Relaxed structures from a DFT study of the etch step HBr(g) → Br (on 1 Ga) + H (on 1 OH) (HBr splitting its H-Br bond, starting over Ga and O) on hydroxylated β-Ga2O3(010), with 5.8 terminal OH and 5.8 bridging OH per nm²

They can include metastable forms, forms that only their symmetry keeps from distorting, and reference structures, such as a clean host or a free molecule. Many lattices were held, and may come from another functional. Learned potentials proposed many of the starting structures, and made any amorphous part.

A slab (1 Br, 48 Ga, 33 H and 88 O atoms), relaxed in r2SCAN+rVV10 with the first 64 atoms held:
170
Lattice="11.595 0 0 -2.9132 11.8541 0 0 0 27.5" pbc="T T F"
H 0.086 2.013 6
H 5.876 2.017 6.003
H 3.481 5.823 6.08
H 9.279 5.826 6.08
H 0.776 6.104 6.14
H 6.575 6.106 6.142
H 3.143 9.469 6.338
H 8.938 9.467 6.337
O 2.661 6.245 6.365
O 8.458 6.245 6.366
O -0.102 5.953 6.536
O 5.697 5.956 6.537
O 2.764 10.25 6.752
O 8.56 10.249 6.751
O -0.211 1.915 6.909
O 5.583 1.913 6.912
H -0.789 7.461 7.334
H 5.008 7.463 7.335
H 4.661 0.448 7.402
H 10.461 0.448 7.402
H -1.98 11.414 7.382
H 3.818 11.414 7.382
H 4.384 3.201 7.571
H 10.173 3.206 7.567
Ga 0.117 4.928 8.009
Ga 5.914 4.929 8.009
Ga 2.827 6.977 7.999
Ga 8.624 6.977 8
O 1.466 0.061 8.066
O 7.263 0.061 8.067
O -1.32 7.886 8.054
O 4.477 7.888 8.054
O 1.3 11.826 8.139
O 7.098 11.827 8.137
O 1.547 3.789 8.156
O 7.344 3.789 8.156
O 4.306 3.982 8.152
O 10.102 3.982 8.155
O 1.374 8.075 8.207
O 7.172 8.075 8.207
Ga 1.709 9.922 8.244
Ga 7.506 9.922 8.243
Ga 1.116 1.959 8.26
Ga 6.912 1.959 8.261
Ga 2.921 4.041 9.534
Ga 8.717 4.042 9.535
Ga 4.236 1.048 9.645
Ga 10.034 1.049 9.644
O 2.686 2.036 9.598
O 8.483 2.036 9.598
O 0.06 5.902 9.586
O 5.857 5.903 9.587
O 2.857 5.961 9.554
O 8.654 5.961 9.555
Ga -0.029 7.827 9.558
Ga 5.768 7.827 9.558
O 0.17 9.835 9.603
O 5.967 9.835 9.604
Ga -1.381 10.825 9.586
Ga 4.416 10.825 9.586
O 2.834 9.941 9.747
O 8.632 9.941 9.747
O 0.026 1.931 9.768
O 5.823 1.93 9.769
O -1.287 7.885 11.048
O 7.339 3.854 11.135
O 4.141 3.973 11.088
O 9.945 3.975 11.056
Ga -0.034 4.837 11.083
Ga 5.755 4.843 11.087
Ga 2.905 6.989 11.089
Ga 8.7 7.004 11.077
O 4.511 7.879 11.052
O 1.332 8.002 11.142
O 7.126 8.009 11.144
O 4.272 0.047 11.194
O 10.072 0.049 11.19
Ga 1.331 1.886 11.207
Ga 7.121 1.877 11.227
O 1.553 3.853 11.156
Ga 1.556 9.983 11.214
Ga 7.345 9.991 11.219
O -1.394 11.829 11.151
O 4.39 11.819 11.163
Ga 2.998 4.051 12.65
Ga 8.774 4.051 12.58
O 0.054 5.886 12.602
O 5.813 5.882 12.613
O 2.821 5.969 12.632
O 8.607 5.965 12.598
Ga -0.116 7.806 12.578
Ga 5.691 7.817 12.584
O 0.106 9.799 12.648
O 5.912 9.815 12.65
Ga 4.355 1.067 12.733
Ga 10.135 1.065 12.735
O 0.144 1.959 12.714
O 2.766 2.059 12.702
O 8.559 2.061 12.666
O 2.724 9.916 12.739
O 8.521 9.941 12.747
Ga -1.462 10.808 12.696
Ga 4.33 10.805 12.719
O 5.956 1.953 12.755
O 10.07 4.005 14.028
O -1.41 7.87 14.027
O 4.415 7.919 14.035
Ga 0.074 4.878 14.138
Ga 5.809 4.856 14.143
Ga 8.605 6.958 14.149
O 4.292 0.001 14.241
Ga 1.37 1.907 14.192
O 7.412 3.913 14.189
O 4.194 3.993 14.171
Ga 2.837 7.014 14.154
O 1.241 7.953 14.166
O 7.067 7.974 14.161
Ga 1.462 9.93 14.227
Ga 7.277 9.974 14.245
O -1.419 11.846 14.232
O 10.098 0.053 14.274
Ga 7.222 1.903 14.267
O 1.635 3.878 14.263
O 4.357 11.826 14.274
O 0.072 1.987 15.649
O 8.587 2.153 15.638
Ga 8.97 4.009 15.55
O 0.113 5.973 15.639
O 5.936 5.991 15.606
Ga -0.307 7.859 15.553
Ga 5.545 7.874 15.552
O 0.065 9.716 15.621
O 5.903 9.725 15.608
O 2.84 1.999 15.727
O 5.867 1.985 15.673
O 8.646 5.913 15.693
O 2.937 6.043 15.722
O 2.784 9.858 15.722
Ga 4.397 0.906 15.831
Ga 10.039 1.062 15.846
Ga 3.103 4.116 15.804
O 8.579 9.928 15.796
Ga -1.376 10.842 15.796
Ga 4.43 10.796 15.824
H 5.649 2.823 16.181
H 0.118 2.732 16.284
H -0.276 5.475 16.399
H 5.527 5.491 16.356
H 9.202 6.412 16.369
H 3.427 6.566 16.427
H 2.301 1.697 16.502
H 2.256 10.186 16.485
H 8.029 10.397 16.481
O 4.752 4.018 16.813
O 10.253 4.049 16.902
O -1.401 7.554 17.027
O 4.554 7.579 17.097
O 1.731 0.028 17.284
O 10.304 0.001 17.297
H -1.901 8.328 17.307
O 1.625 11.785 17.343
O 4.612 11.505 17.471
H 4.292 8.36 17.594
H 0.868 0.216 17.683
H 0.746 11.671 17.741
H 6.522 11.684 17.708
H 6.709 0.057 17.789
Br 1.754 3.95 17.843
H 4.542 3.965 17.753
H 9.983 4.06 17.824
